Relaxed crystal structures

Ca3Pd7B2 (R-3m), relaxed in r2SCAN:
{"group": "R-3m", "cell": {"a": 5.502, "c": 22.732}, "sites": [["Ca", "3a", 0, 0, 0], ["Ca", "6c", 0, 0, 0.1447], ["Pd", "3b", 0, 0, 0.5], ["Pd", "18h", 0.166, 0.834, 0.3977], ["B", "6c", 0, 0, 0.3321]]}

Pd13B2 (P-1), relaxed in r2SCAN:
{"group": "P-1", "cell": {"a": 4.913, "b": 4.926, "c": 8.998, "alpha": 100.7, "beta": 89.87, "gamma": 99.29}, "sites": [["Pd", "1a", 0, 0, 0], ["Pd", "2i", 0.8502, 0.0848, 0.3061], ["Pd", "2i", 0.3765, 0.2985, 0.2291], ["Pd", "2i", 0.2993, 0.8502, 0.3882], ["Pd", "2i", 0.9304, 0.5353, 0.1498], ["Pd", "2i", 0.772, 0.6129, 0.4654], ["Pd", "2i", 0.458, 0.7729, 0.0719], ["B", "2i", 0.6126, 0.6911, 0.2684]]}

Pd4AuB (C2/c), relaxed in r2SCAN:
{"group": "C2/c", "cell": {"a": 12.815, "b": 4.956, "c": 5.652, "beta": 107.41}, "sites": [["Pd", "8f", 0.0968, 0.0904, 0.9472], ["Pd", "8f", 0.1955, 0.403, 0.6394], ["Au", "4e", 0, 0.4024, 0.25], ["B", "4c", 0.25, 0.25, 0]]}

Sr3Pd7B2 (R-3m), relaxed in r2SCAN:
{"group": "R-3m", "cell": {"a": 5.605, "c": 23.296}, "sites": [["Sr", "3a", 0, 0, 0], ["Sr", "6c", 0, 0, 0.1442], ["Pd", "3b", 0, 0, 0.5], ["Pd", "18h", 0.1654, 0.8346, 0.3962], ["B", "6c", 0, 0, 0.3314]]}
